Relaxed point defects in MgCd4S5 (I-4m2)

Each is one defect in a periodic cell, named by the atoms that it adds and removes. Nearby atoms may have rearranged, and its site needn't be the most stable one. Unless it was free, the lattice is the bulk crystal's, which may come from another functional.

One interstitial Cd atom (Cd37Mg9S45, charge +2), relaxed in r2SCAN+rVV10:
91
Lattice="12.3347 0 0 0 12.3347 0 6.1674 6.1674 14.491" pbc="T T T"
S 4.111 2.06 1.294
S 8.214 2.053 1.323
S 12.341 2.053 1.322
S 4.111 6.16 1.293
S 8.214 6.166 1.322
S 12.342 6.167 1.321
S 4.114 10.277 1.294
S 8.185 10.277 1.283
S 12.377 10.278 1.28
Cd 10.282 10.276 2.595
Cd 10.277 2.165 2.733
Cd 10.278 6.057 2.73
Cd 2.077 2.085 2.781
Cd 6.142 2.087 2.782
Cd 2.078 6.136 2.78
Cd 6.143 6.137 2.782
Cd 2.08 10.278 2.776
Cd 6.147 10.28 2.776
S 2.097 8.217 4.239
S 6.125 8.219 4.239
S 2.097 12.339 4.239
S 6.123 12.339 4.239
S 2.06 4.111 4.29
S 6.16 4.112 4.29
S 10.278 4.112 4.327
S 10.279 8.215 4.292
S 10.278 12.339 4.292
Cd 4.11 4.111 5.768
Cd 8.193 4.109 5.764
Cd 12.363 4.111 5.766
Cd 8.057 8.052 5.766
Cd 12.499 8.054 5.766
Cd 4.111 8.192 5.766
Cd 10.275 10.277 5.762
Cd 4.11 12.364 5.767
Cd 8.056 12.499 5.767
Cd 12.497 12.502 5.763
S 4.11 6.162 7.244
S 4.109 10.278 7.203
S 8.213 10.276 7.236
S 12.342 10.279 7.233
S 4.109 14.395 7.245
S 8.219 6.121 7.294
S 12.338 6.123 7.294
S 8.219 14.432 7.293
S 12.337 14.433 7.292
Cd 6.135 6.142 8.747
Cd 14.42 6.144 8.75
Cd 6.136 14.414 8.748
Cd 14.417 14.415 8.748
Cd 10.278 6.143 8.756
Cd 6.05 10.277 8.8
Cd 14.5 10.279 8.798
Cd 10.278 14.414 8.756
Cd 10.28 10.277 8.93
S 6.173 8.212 10.195
S 10.283 8.18 10.236
S 14.389 8.215 10.195
S 6.173 12.343 10.194
S 14.387 12.344 10.194
S 10.281 12.375 10.234
S 6.163 16.446 10.226
S 10.282 16.446 10.227
S 14.399 16.446 10.226
Cd 8.212 8.22 11.703
Cd 12.353 8.217 11.706
Cd 16.449 8.221 11.687
Cd 8.211 12.339 11.702
Cd 12.352 12.34 11.704
Cd 16.448 12.338 11.686
Cd 8.222 16.447 11.692
Cd 12.342 16.447 11.693
Cd 16.449 16.446 11.703
S 8.225 6.168 13.166
S 12.334 6.166 13.169
S 16.445 6.174 13.173
S 8.218 10.279 13.16
S 12.337 10.279 13.161
S 16.444 10.28 13.166
S 8.224 14.39 13.165
S 12.332 14.391 13.167
S 16.445 14.384 13.173
Mg 6.173 6.181 14.463
Mg 10.278 6.169 14.475
Mg 14.384 6.179 14.466
Mg 6.169 10.276 14.474
Mg 10.277 10.277 14.466
Mg 14.384 10.276 14.475
Mg 6.173 14.374 14.462
Mg 10.278 14.385 14.475
Mg 14.382 14.374 14.465

S in place of one Mg atom (Cd36Mg8S46, charge +2), loosely relaxed in r2SCAN+rVV10:
90
Lattice="12.3347 0 0 0 12.3347 0 6.1674 6.1674 14.491" pbc="T T T"
Mg 4.099 4.106 -0.001
Mg 8.183 4.108 0.012
Mg 12.331 4.13 0.013
Mg 8.175 8.179 0.004
S 12.22 12.248 0.007
Mg 8.156 12.327 0.114
S 12.233 10.509 1.219
S 4.085 2.037 1.304
S 8.208 2.054 1.34
S 4.102 6.156 1.316
S 8.207 6.151 1.332
S 12.323 6.202 1.326
S 8.201 10.248 1.317
S 4.099 10.276 1.277
S 12.252 2.057 1.424
Cd 6.122 2.047 2.823
Cd 2.082 2.057 2.836
Cd 2.061 6.174 2.8
Cd 6.146 6.15 2.817
Cd 10.255 6.168 2.805
Cd 6.126 10.265 2.824
Cd 10.172 2.082 2.922
Cd 10.091 10.335 2.947
Cd 2.184 10.364 2.873
S 2.004 8.267 4.229
S 2.027 4.123 4.271
S 6.155 4.097 4.288
S 10.278 4.153 4.321
S 6.157 8.214 4.282
S 10.309 8.237 4.269
S 6.15 12.32 4.289
S 2.027 12.367 4.331
S 10.283 12.36 4.365
Cd 4.092 4.095 5.747
Cd 4.079 8.235 5.726
Cd 8.224 8.225 5.745
Cd 8.201 4.112 5.773
Cd 12.338 4.118 5.791
Cd 12.339 8.242 5.792
Cd 4.113 12.331 5.802
Cd 8.18 12.331 5.806
Cd 12.339 12.33 5.862
S 4.086 6.173 7.193
S 8.237 6.178 7.223
S 12.346 6.183 7.245
S 4.093 10.258 7.247
S 8.224 10.26 7.245
S 8.22 14.395 7.248
S 12.344 10.262 7.297
S 4.091 14.396 7.252
S 12.345 14.411 7.275
Cd 6.151 6.165 8.633
Cd 10.281 6.172 8.705
Cd 14.403 6.17 8.702
Cd 6.161 10.272 8.7
Cd 10.263 10.273 8.739
Cd 6.158 14.355 8.698
Cd 10.273 14.37 8.72
Cd 14.404 10.252 8.766
Cd 14.391 14.395 8.754
S 6.192 16.454 10.144
S 6.201 8.187 10.168
S 10.301 8.208 10.206
S 6.152 12.317 10.206
S 10.262 12.328 10.209
S 14.387 12.328 10.217
S 10.323 16.445 10.167
S 14.408 16.479 10.232
S 14.434 8.175 10.259
Cd 16.527 8.347 11.617
Cd 16.501 16.253 11.557
Cd 8.259 16.365 11.583
Cd 8.241 8.245 11.652
Cd 12.341 8.238 11.69
Cd 8.211 12.303 11.677
Cd 12.319 12.325 11.674
Cd 16.438 12.293 11.678
Cd 12.333 16.431 11.689
S 8.286 6.104 13.055
S 12.385 6.164 13.162
S 8.198 10.254 13.185
S 12.317 10.279 13.174
S 16.437 10.26 13.219
S 8.213 14.388 13.158
S 12.317 14.382 13.163
S 16.416 14.368 13.189
S 16.648 6.078 13.305
Mg 6.16 14.335 14.398
Mg 10.314 6.167 14.471
Mg 10.271 14.359 14.48

S in place of one Mg atom (Cd36Mg8S46, charge -2), loosely relaxed in r2SCAN+rVV10:
90
Lattice="12.3347 0 0 0 12.3347 0 6.1674 6.1674 14.491" pbc="T T T"
Mg 8.264 4.038 0.002
Mg 4.142 4.095 0.021
Mg 4.097 8.226 0.028
Mg 8.325 12.229 0.038
Mg 4.019 12.327 0.028
Mg 0.077 4.087 0.056
Mg 8.204 8.168 0.05
Mg 12.338 8.234 0.057
S 12.397 2.034 1.24
S 8.267 2.001 1.332
S 12.337 10.243 1.334
S 4.143 2.065 1.365
S 8.231 6.094 1.356
S 4.131 6.159 1.35
S 12.376 6.16 1.359
S 8.143 10.18 1.414
S 4.087 10.257 1.375
Cd 10.425 2.048 2.698
Cd 10.319 10.24 2.75
Cd 6.216 2.036 2.8
Cd 1.993 2.09 2.751
Cd 6.182 6.141 2.843
Cd 10.312 6.137 2.823
Cd 1.974 10.296 2.799
Cd 2.075 6.177 2.856
Cd 6.107 10.239 2.878
S 10.265 12.337 4.224
S 2.098 4.115 4.331
S 6.195 4.083 4.327
S 10.299 4.073 4.3
S 2.078 8.235 4.336
S 10.278 8.191 4.311
S 6.178 12.331 4.316
S 2.081 12.37 4.284
S 6.16 8.174 4.362
Cd 8.269 12.361 5.738
Cd 12.316 12.359 5.672
Cd 4.141 4.122 5.806
Cd 8.267 4.116 5.787
Cd 12.354 4.127 5.771
Cd 4.103 8.206 5.833
Cd 8.246 8.192 5.796
Cd 12.338 8.176 5.779
Cd 4.111 12.366 5.759
S 4.139 10.31 7.246
S 8.287 10.296 7.212
S 12.281 10.306 7.162
S 12.329 14.375 7.221
S 12.379 6.148 7.303
S 4.124 6.157 7.319
S 8.243 6.151 7.3
S 4.126 14.394 7.276
S 8.237 14.387 7.264
Cd 14.331 10.364 8.6
Cd 6.236 10.344 8.666
Cd 10.301 14.398 8.741
Cd 14.366 14.405 8.716
Cd 6.178 6.18 8.799
Cd 10.311 6.156 8.782
Cd 10.307 10.247 8.754
Cd 6.183 14.443 8.752
Cd 14.422 6.14 8.856
S 14.338 8.354 10.079
S 10.346 8.217 10.246
S 6.339 8.309 10.152
S 10.303 12.326 10.201
S 14.389 12.335 10.181
S 6.198 12.359 10.192
S 10.309 16.425 10.243
S 14.453 16.369 10.258
S 6.219 16.46 10.26
Cd 16.564 8.613 11.441
Cd 16.457 12.351 11.646
Cd 12.355 12.306 11.702
Cd 8.249 12.354 11.701
Cd 12.384 16.462 11.73
Cd 8.315 8.132 11.811
Cd 12.426 8.119 11.753
Cd 16.575 16.402 11.841
Cd 8.273 16.566 11.81
S 15.629 6.551 12.402
S 12.37 10.244 13.179
S 8.277 10.302 13.165
S 16.508 10.372 13.211
S 16.425 14.28 13.23
S 8.223 14.397 13.178
S 12.326 14.359 13.191
S 12.287 6.113 13.29
S 8.148 6.184 13.294
S 16.913 17.987 13.894

S in place of one Mg atom (Cd36Mg8S46, charge +1, atomic moments summing to 0.6 μB), relaxed in r2SCAN+rVV10:
90
Lattice="12.3347 0 0 0 12.3347 0 6.1674 6.1674 14.491" pbc="T T T"
Mg 4.112 4.114 -0.001
Mg 8.203 4.088 0.024
Mg 0.03 4.179 0.013
Mg 8.176 8.176 0.003
S 11.978 12.007 0.027
Mg 8.137 12.314 0.154
S 12.102 10.282 1.22
S 4.142 2.069 1.33
S 8.211 6.144 1.334
S 4.107 6.172 1.316
S 12.326 6.242 1.333
S 4.076 10.284 1.274
S 8.247 2.052 1.371
S 12.351 2.214 1.393
S 8.155 10.22 1.35
Cd 2.081 2.119 2.801
Cd 6.167 2.063 2.846
Cd 10.322 2.124 2.845
Cd 2.062 6.183 2.803
Cd 6.15 6.152 2.815
Cd 10.264 6.165 2.811
Cd 6.081 10.254 2.837
Cd 2.103 10.377 2.805
Cd 10.073 10.306 2.962
S 2.001 8.294 4.217
S 6.171 4.115 4.311
S 2.072 4.159 4.306
S 10.275 4.159 4.336
S 6.142 8.205 4.299
S 10.276 8.217 4.306
S 6.144 12.318 4.293
S 2.028 12.383 4.278
S 10.274 12.382 4.316
Cd 4.058 8.235 5.733
Cd 4.119 4.113 5.784
Cd 8.217 4.124 5.794
Cd 12.351 4.136 5.774
Cd 8.199 8.213 5.778
Cd 12.338 8.241 5.78
Cd 4.089 12.329 5.777
Cd 8.195 12.339 5.781
Cd 12.334 12.33 5.797
S 4.106 6.19 7.229
S 12.355 6.192 7.249
S 4.095 10.264 7.246
S 8.218 10.274 7.242
S 8.218 14.39 7.247
S 12.339 14.404 7.234
S 8.231 6.177 7.265
S 12.356 10.278 7.265
S 4.102 14.386 7.25
Cd 6.156 6.164 8.7
Cd 10.297 6.185 8.725
Cd 14.404 6.168 8.716
Cd 6.16 10.253 8.713
Cd 10.278 10.285 8.711
Cd 6.166 14.359 8.712
Cd 10.282 14.387 8.704
Cd 14.377 14.369 8.717
Cd 14.401 10.226 8.76
S 6.211 8.195 10.215
S 10.32 8.241 10.191
S 6.151 12.309 10.199
S 10.284 12.339 10.182
S 14.373 12.31 10.194
S 6.214 16.438 10.177
S 10.32 16.445 10.163
S 14.387 16.444 10.194
S 14.458 8.169 10.277
Cd 16.478 16.236 11.537
Cd 8.232 12.338 11.646
Cd 8.279 8.248 11.696
Cd 12.347 8.234 11.691
Cd 16.54 8.27 11.688
Cd 16.424 12.246 11.654
Cd 12.321 12.325 11.678
Cd 12.331 16.437 11.684
Cd 8.285 16.497 11.657
S 8.363 6.188 13.109
S 16.388 14.318 13.146
S 8.219 14.415 13.123
S 12.404 6.164 13.163
S 16.448 10.243 13.219
S 8.231 10.313 13.163
S 12.338 10.279 13.177
S 12.312 14.383 13.162
S 16.455 5.933 13.283
Mg 6.148 14.307 14.339
Mg 10.336 6.201 14.478
Mg 10.255 14.373 14.47

S in place of one Mg atom (Cd36Mg8S46, charge -1, atomic moments summing to 0.6 μB), loosely relaxed in r2SCAN+rVV10:
90
Lattice="12.3347 0 0 0 12.3347 0 6.1674 6.1674 14.491" pbc="T T T"
Mg 0.042 4.092 0.021
Mg 4.119 4.103 0.011
Mg 8.226 4.101 0.005
Mg 0.027 8.243 0.023
Mg 4.108 8.221 0.012
Mg 8.214 8.215 0.006
Mg 4.076 12.331 0.001
Mg 8.296 12.316 0.129
S 4.135 2.062 1.341
S 12.367 2.105 1.34
S 4.123 6.163 1.334
S 8.235 6.159 1.324
S 12.344 6.166 1.314
S 4.126 10.264 1.341
S 8.228 2.084 1.36
S 8.208 10.222 1.372
S 12.351 10.207 1.381
Cd 2.043 2.047 2.783
Cd 6.168 2.063 2.829
Cd 10.351 2.071 2.777
Cd 2.053 6.164 2.816
Cd 6.178 6.165 2.819
Cd 10.302 6.159 2.812
Cd 10.319 10.241 2.802
Cd 2.047 10.283 2.799
Cd 6.148 10.264 2.84
S 2.081 4.11 4.305
S 6.175 4.119 4.318
S 10.269 4.116 4.308
S 2.084 8.215 4.311
S 6.174 8.206 4.324
S 10.267 8.191 4.323
S 2.09 12.337 4.301
S 6.181 12.334 4.306
S 10.269 12.331 4.257
Cd 12.341 4.112 5.747
Cd 12.329 12.324 5.702
Cd 4.117 4.119 5.789
Cd 8.235 4.128 5.788
Cd 4.119 8.213 5.797
Cd 8.23 8.205 5.8
Cd 12.346 8.205 5.753
Cd 4.128 12.337 5.778
Cd 8.255 12.338 5.757
S 12.33 6.157 7.247
S 8.256 10.286 7.243
S 12.329 10.284 7.21
S 8.243 14.387 7.243
S 12.315 14.37 7.206
S 4.13 6.163 7.288
S 8.233 6.162 7.29
S 4.137 10.281 7.265
S 4.126 14.391 7.266
Cd 14.38 6.163 8.72
Cd 6.212 10.29 8.719
Cd 10.306 10.259 8.735
Cd 14.372 10.3 8.681
Cd 6.199 14.385 8.721
Cd 10.294 14.402 8.732
Cd 14.357 14.356 8.676
Cd 6.18 6.166 8.771
Cd 10.297 6.163 8.764
S 6.278 8.245 10.201
S 10.316 8.224 10.226
S 14.358 8.249 10.16
S 6.181 12.337 10.208
S 10.294 12.331 10.188
S 14.405 12.331 10.2
S 6.255 16.427 10.209
S 10.296 16.436 10.224
S 14.331 16.409 10.152
Cd 16.495 8.421 11.506
Cd 16.46 16.273 11.5
Cd 12.355 8.17 11.741
Cd 8.248 12.335 11.69
Cd 12.34 12.33 11.679
Cd 16.462 12.347 11.69
Cd 12.333 16.488 11.739
Cd 8.299 8.119 11.8
Cd 8.279 16.546 11.8
S 15.969 6.184 12.691
S 8.251 10.283 13.159
S 12.345 10.277 13.169
S 16.462 10.291 13.18
S 8.237 14.384 13.163
S 12.333 14.382 13.169
S 16.45 14.402 13.179
S 8.197 6.166 13.284
S 12.357 6.159 13.266
S 17.196 18.419 14.375

S in place of one Cd atom (Cd35Mg9S46, charge +2), relaxed in r2SCAN+rVV10:
90
Lattice="12.3347 0 0 0 12.3347 0 6.1674 6.1674 14.491" pbc="T T T"
Mg 4.112 4.139 0.007
Mg 8.22 4.138 0.007
Mg 12.332 4.107 0.013
Mg 4.115 8.219 0.021
Mg 8.22 8.219 0.021
Mg 12.333 8.226 0.015
Mg 4.114 12.341 0.022
Mg 8.223 12.34 0.023
Mg 12.336 12.333 0.015
S 4.139 2.082 1.306
S 8.196 2.081 1.306
S 12.334 2.059 1.319
S 4.139 6.172 1.334
S 8.197 6.171 1.333
S 12.335 6.166 1.319
S 4.13 10.276 1.319
S 8.205 10.275 1.32
S 12.335 10.274 1.321
Cd 2.07 2.079 2.78
Cd 6.167 2.06 2.831
Cd 10.264 2.077 2.783
Cd 2.067 6.167 2.807
Cd 10.267 6.168 2.807
Cd 2.064 10.266 2.792
Cd 6.167 10.283 2.83
Cd 10.271 10.267 2.792
Cd 6.168 6.169 2.875
S 2.079 12.343 4.247
S 10.253 12.342 4.25
S 2.078 4.11 4.29
S 6.171 4.095 4.333
S 10.261 4.111 4.289
S 2.077 8.225 4.289
S 6.171 8.244 4.329
S 10.261 8.226 4.288
S 6.166 12.34 4.312
Cd 12.335 12.337 5.648
Cd 12.337 4.145 5.709
Cd 12.337 8.177 5.709
Cd 4.097 12.335 5.748
Cd 8.233 12.339 5.75
Cd 4.112 4.092 5.79
Cd 8.231 4.095 5.793
Cd 4.113 8.235 5.787
Cd 8.229 8.239 5.789
S 4.108 6.164 7.247
S 8.223 6.167 7.248
S 12.332 6.161 7.247
S 12.334 10.292 7.163
S 12.333 14.372 7.176
S 4.102 10.314 7.287
S 8.233 10.318 7.289
S 4.096 14.351 7.295
S 8.236 14.353 7.299
Cd 10.33 10.109 8.623
Cd 14.34 10.104 8.621
Cd 10.331 14.546 8.64
Cd 14.337 14.549 8.635
Cd 6.164 6.165 8.707
Cd 10.271 6.155 8.706
Cd 14.393 6.153 8.703
Cd 6.167 10.253 8.745
Cd 6.165 14.415 8.747
S 6.167 8.209 10.202
S 10.268 8.203 10.214
S 14.402 8.2 10.214
S 6.16 12.334 10.217
S 6.17 16.458 10.205
S 10.279 16.452 10.227
S 14.395 16.451 10.225
S 10.62 12.31 10.281
S 14.036 12.308 10.28
S 12.329 12.32 11.481
Cd 8.201 8.19 11.688
Cd 12.335 8.156 11.656
Cd 16.469 8.189 11.689
Cd 8.205 16.475 11.691
Cd 12.338 16.493 11.692
Cd 16.47 16.475 11.69
Cd 8.145 12.337 11.793
Cd 16.505 12.337 11.79
S 12.333 10.255 13.092
S 8.229 6.167 13.19
S 12.336 6.174 13.194
S 16.443 6.165 13.191
S 8.233 10.261 13.16
S 16.431 10.261 13.159
S 8.236 14.408 13.167
S 12.335 14.44 13.153
S 16.431 14.408 13.165

S in place of one Cd atom (Cd35Mg9S46, charge +1, atomic moments summing to 0.7 μB), relaxed in r2SCAN+rVV10:
90
Lattice="12.3347 0 0 0 12.3347 0 6.1674 6.1674 14.491" pbc="T T T"
Mg 4.124 4.118 0.033
Mg 8.208 4.118 0.034
Mg 4.13 8.219 0.027
Mg 8.202 8.219 0.027
Mg 4.12 12.336 0.026
Mg 8.215 12.335 0.024
Mg 12.336 12.335 0.011
S 4.106 2.056 1.34
S 8.227 2.055 1.339
S 12.334 2.065 1.315
S 4.11 6.17 1.347
S 8.223 6.169 1.348
S 12.334 6.167 1.308
S 4.108 10.279 1.338
S 8.225 10.279 1.337
S 12.334 10.27 1.315
Cd 2.05 2.062 2.808
Cd 6.166 2.058 2.816
Cd 10.282 2.061 2.808
Cd 2.055 6.168 2.807
Cd 6.166 6.168 2.834
Cd 10.279 6.168 2.806
Cd 2.052 10.274 2.807
Cd 6.166 10.281 2.816
Cd 10.281 10.273 2.807
S 2.073 4.115 4.291
S 6.169 4.104 4.314
S 10.265 4.114 4.291
S 2.073 8.222 4.29
S 6.17 8.232 4.312
S 10.266 8.221 4.29
S 2.062 12.336 4.281
S 6.166 12.337 4.308
S 10.27 12.335 4.281
Cd 12.337 4.157 5.715
Cd 12.337 8.172 5.715
Cd 12.334 12.333 5.714
Cd 4.117 4.112 5.781
Cd 8.223 4.113 5.781
Cd 4.118 8.223 5.779
Cd 8.223 8.223 5.778
Cd 4.105 12.336 5.758
Cd 8.227 12.337 5.757
S 12.334 10.259 7.169
S 12.335 14.406 7.171
S 4.1 6.168 7.262
S 8.233 6.169 7.262
S 12.333 6.165 7.254
S 4.112 10.297 7.272
S 8.221 10.297 7.271
S 4.108 14.373 7.276
S 8.224 14.373 7.275
Cd 10.313 10.118 8.634
Cd 14.354 10.116 8.636
Cd 10.317 14.555 8.64
Cd 14.35 14.554 8.642
Cd 6.166 6.169 8.715
Cd 10.286 6.167 8.738
Cd 14.379 6.166 8.736
Cd 6.166 10.251 8.745
Cd 6.166 14.418 8.744
S 10.542 12.333 10.082
S 14.119 12.332 10.083
S 6.169 8.211 10.214
S 10.301 8.211 10.235
S 14.373 8.209 10.236
S 6.164 12.335 10.217
S 6.17 16.459 10.212
S 10.301 16.461 10.24
S 14.373 16.461 10.239
S 12.329 12.29 11.194
Cd 8.225 8.199 11.685
Cd 16.449 8.198 11.686
Cd 8.223 16.473 11.686
Cd 16.452 16.473 11.686
Cd 12.337 8.248 11.765
Cd 8.199 12.338 11.756
Cd 16.463 12.337 11.754
Cd 12.338 16.412 11.77
S 8.23 6.169 13.189
S 12.334 6.165 13.195
S 16.442 6.168 13.19
S 8.243 10.272 13.157
S 12.334 10.258 13.241
S 16.422 10.271 13.156
S 8.243 14.401 13.159
S 12.334 14.394 13.228
S 16.422 14.401 13.157
Mg 6.165 10.279 14.482
Mg 6.164 14.389 14.483

Mg in place of one S atom (Cd36Mg10S44, charge +2), loosely relaxed in r2SCAN+rVV10:
90
Lattice="12.3347 0 0 0 12.3347 0 6.1674 6.1674 14.491" pbc="T T T"
Mg 4.095 4.123 0
Mg 0.021 8.225 0.012
Mg 4.083 8.22 0.045
Mg 8.241 8.224 0.023
Mg 4.096 12.32 0.001
S 4.08 2.055 1.309
S 8.175 2.059 1.266
S 12.406 2.059 1.264
S 12.337 6.155 1.344
S 12.341 10.294 1.344
S 4.055 6.155 1.358
S 8.232 6.161 1.356
S 4.061 10.286 1.355
S 8.236 10.288 1.355
Cd 10.293 2.067 2.562
Cd 2.071 2.057 2.836
Cd 6.139 2.057 2.769
Cd 6.134 6.2 2.779
Cd 10.292 6.224 2.802
Cd 6.139 10.246 2.781
Cd 10.296 10.229 2.8
Cd 2.021 6.144 2.882
Cd 2.028 10.295 2.878
S 6.086 4.117 4.24
S 6.091 12.33 4.239
S 10.269 4.044 4.338
S 2.065 8.221 4.325
S 6.177 8.222 4.297
S 10.297 8.227 4.339
S 10.267 12.41 4.333
S 1.957 4.068 4.378
S 1.969 12.374 4.369
Cd 8.039 4.298 5.747
Mg 10.181 14.392 5.674
Cd 4.066 4.162 5.757
Cd 4.132 8.221 5.781
Cd 8.211 8.222 5.776
Cd 12.368 8.22 5.805
Cd 8.041 12.148 5.75
Cd 4.072 12.282 5.758
Cd 12.408 12.569 6.024
Cd 12.407 3.857 6.05
S 12.35 6.093 7.235
S 12.352 10.349 7.233
S 4.158 14.389 7.197
S 8.3 14.391 7.155
S 4.126 6.17 7.263
S 8.244 6.206 7.303
S 8.244 10.238 7.302
S 4.129 10.273 7.262
Cd 10.647 14.397 8.551
Cd 14.403 6.196 8.724
Cd 14.405 10.246 8.723
Cd 6.188 14.392 8.734
Cd 6.164 6.189 8.756
Cd 10.327 6.164 8.759
Cd 6.165 10.256 8.757
Cd 10.329 10.281 8.758
Cd 14.792 14.389 8.991
S 10.354 12.422 10.105
S 10.35 16.363 10.114
S 6.173 8.222 10.233
S 10.3 8.224 10.202
S 14.385 8.222 10.218
S 6.202 12.347 10.181
S 14.392 12.299 10.228
S 6.2 16.434 10.183
S 14.391 16.478 10.229
Cd 8.295 12.379 11.627
Cd 8.29 16.404 11.632
Cd 8.245 8.223 11.688
Cd 12.336 8.222 11.709
Cd 16.446 8.224 11.693
Cd 16.495 12.325 11.704
Cd 12.315 12.362 11.718
Cd 12.316 16.418 11.721
Cd 16.494 16.458 11.706
S 8.249 6.131 13.115
S 8.25 10.318 13.111
S 12.321 6.151 13.171
S 16.456 6.169 13.181
S 12.319 10.295 13.169
S 16.456 10.279 13.18
S 8.234 14.39 13.161
S 12.329 14.388 13.229
S 16.46 14.391 13.178
Mg 6.207 10.303 14.447
Mg 6.207 18.482 14.45
Mg 14.382 10.308 14.465
Mg 14.383 18.477 14.468

Mg in place of one S atom (Cd36Mg10S44, charge +4), loosely relaxed in r2SCAN+rVV10:
90
Lattice="12.3347 0 0 0 12.3347 0 6.1674 6.1674 14.491" pbc="T T T"
Mg 0.027 8.222 0.005
S 4.142 2.053 1.303
S 8.173 2.055 1.284
S 12.412 2.056 1.266
S 4.141 6.173 1.282
S 8.224 6.162 1.337
S 4.142 10.268 1.283
S 8.223 10.28 1.336
S 12.359 6.165 1.366
S 12.361 10.281 1.365
Cd 10.303 2.063 2.485
Cd 2.1 2.055 2.737
Cd 10.272 6.329 2.715
Cd 10.272 10.126 2.712
Cd 6.155 2.055 2.787
Cd 2.138 6.223 2.762
Cd 6.151 6.203 2.782
Cd 2.139 10.224 2.765
Cd 6.152 10.243 2.784
S 2.139 4.102 4.229
S 6.124 4.116 4.242
S 2.135 12.344 4.231
S 6.121 12.331 4.243
S 10.249 4.038 4.333
S 2.04 8.222 4.321
S 6.168 8.222 4.288
S 10.244 12.415 4.331
S 10.32 8.228 4.374
Cd 12.445 4.738 5.383
Cd 12.437 11.71 5.38
Mg 10.071 14.394 5.592
Cd 4.132 4.174 5.79
Cd 8.002 4.378 5.786
Cd 4.123 8.221 5.756
Cd 8.19 8.225 5.751
Cd 8.001 12.072 5.788
Cd 4.128 12.269 5.791
Cd 12.386 8.224 5.869
S 4.148 14.389 7.186
S 8.317 14.391 7.156
S 4.136 6.186 7.251
S 8.208 6.25 7.327
S 12.344 6.159 7.344
S 8.206 10.199 7.327
S 4.136 10.256 7.251
S 12.343 10.291 7.343
Cd 6.128 6.204 8.796
Cd 10.249 6.219 8.776
Cd 14.476 6.203 8.762
Cd 6.127 10.241 8.795
Cd 10.248 10.228 8.774
Cd 14.475 10.243 8.761
Cd 6.096 14.39 8.783
Cd 14.9 14.39 9.082
Cd 9.768 14.391 9.243
S 14.404 8.223 10.231
S 6.207 12.343 10.194
S 14.414 12.293 10.232
S 6.207 16.437 10.195
S 14.413 16.488 10.233
S 6.167 8.222 10.265
S 10.299 8.224 10.251
S 10.304 12.264 10.257
S 10.304 16.517 10.258
Cd 8.233 8.224 11.708
Cd 12.362 8.221 11.71
Cd 16.445 8.222 11.726
Cd 12.377 12.342 11.745
Cd 16.499 12.309 11.734
Cd 12.376 16.436 11.745
Cd 16.499 16.471 11.736
Cd 8.215 12.292 11.756
Cd 8.214 16.49 11.757
S 8.242 6.187 13.198
S 12.346 6.166 13.168
S 16.46 6.172 13.205
S 8.241 10.26 13.199
S 12.346 10.277 13.167
S 16.461 10.274 13.204
S 8.23 14.39 13.156
S 12.36 14.389 13.182
S 16.471 14.39 13.179
Mg 10.304 6.167 14.483
Mg 6.189 10.309 14.477
Mg 10.304 10.273 14.482
Mg 14.387 10.295 14.467
Mg 10.289 14.388 14.461
Mg 14.409 14.388 14.487
Mg 6.189 18.473 14.476
Mg 14.387 18.483 14.469

Mg in place of one S atom (Cd36Mg10S44, charge -2), loosely relaxed in r2SCAN+rVV10:
90
Lattice="12.3347 0 0 0 12.3347 0 6.1674 6.1674 14.491" pbc="T T T"
Mg 0.017 4.119 0.009
Mg 4.122 8.233 0.004
Mg 4.152 4.235 0.158
Mg 4.151 12.275 0.15
S 8.434 10.366 1.071
S 8.319 6.157 1.214
S 4.096 2.087 1.33
S 8.234 2.09 1.271
S 12.339 2.061 1.329
S 12.357 6.178 1.326
S 12.348 10.278 1.278
S 4.201 10.167 1.515
S 4.252 6.335 1.568
Cd 2.054 2.07 2.847
Cd 6.185 2.061 2.792
Cd 10.258 2.068 2.817
Cd 10.28 6.253 2.837
Cd 10.299 10.208 2.818
Cd 1.979 10.326 2.827
Cd 2.019 6.179 2.865
Cd 6.853 10.155 3.073
Cd 6.617 6.268 3.177
Mg 4.673 8.382 3.337
S 6.173 4.018 4.335
S 2.063 4.121 4.33
S 10.266 4.135 4.275
S 2.227 8.26 4.326
S 10.248 12.326 4.26
S 2.045 12.353 4.322
S 6.145 12.389 4.254
S 10.126 8.237 4.353
Cd 7.187 8.269 5.082
Cd 12.278 8.24 5.66
Cd 4.142 4.072 5.821
Cd 12.305 4.129 5.776
Cd 8.221 4.156 5.824
Cd 4.153 12.215 5.785
Cd 8.167 12.289 5.772
Cd 12.285 12.34 5.766
Cd 4.552 7.984 6.089
S 8.098 10.086 7.007
S 8.156 6.35 7.051
S 12.297 6.212 7.22
S 12.277 10.262 7.215
S 8.247 14.373 7.24
S 4.015 10.231 7.341
S 4.105 14.304 7.261
S 12.33 14.4 7.252
S 4.016 5.947 7.516
Cd 10.098 10.207 8.54
Cd 10.138 6.23 8.588
Cd 6.188 10.261 8.638
Cd 6.267 6.136 8.691
Cd 14.293 10.283 8.749
Cd 6.182 14.372 8.708
Cd 10.275 14.389 8.746
Cd 14.393 14.384 8.731
Cd 14.238 6.158 8.834
S 10.254 12.255 10.12
S 10.268 16.509 10.145
S 6.246 8.22 10.189
S 10.236 8.237 10.173
S 6.195 12.296 10.177
S 14.347 12.341 10.237
S 6.217 16.422 10.212
S 14.307 8.241 10.271
S 14.344 16.403 10.272
Cd 16.481 8.259 11.571
Cd 16.457 12.316 11.628
Cd 8.253 8.239 11.75
Cd 12.226 8.253 11.724
Cd 8.241 12.301 11.656
Cd 12.266 12.33 11.659
Cd 8.26 16.459 11.691
Cd 12.27 16.46 11.7
Cd 16.467 16.454 11.654
S 16.519 6.223 13.081
S 16.496 10.267 13.13
S 16.496 14.371 13.111
S 8.298 6.151 13.238
S 12.293 6.177 13.205
S 12.293 10.315 13.216
S 8.263 14.369 13.156
S 12.315 14.386 13.162
S 8.293 10.317 13.255
Mg 14.447 6.264 14.372
Mg 14.425 10.291 14.427
Mg 14.426 14.394 14.433
Mg 6.186 6.187 14.476
Mg 6.191 14.379 14.462
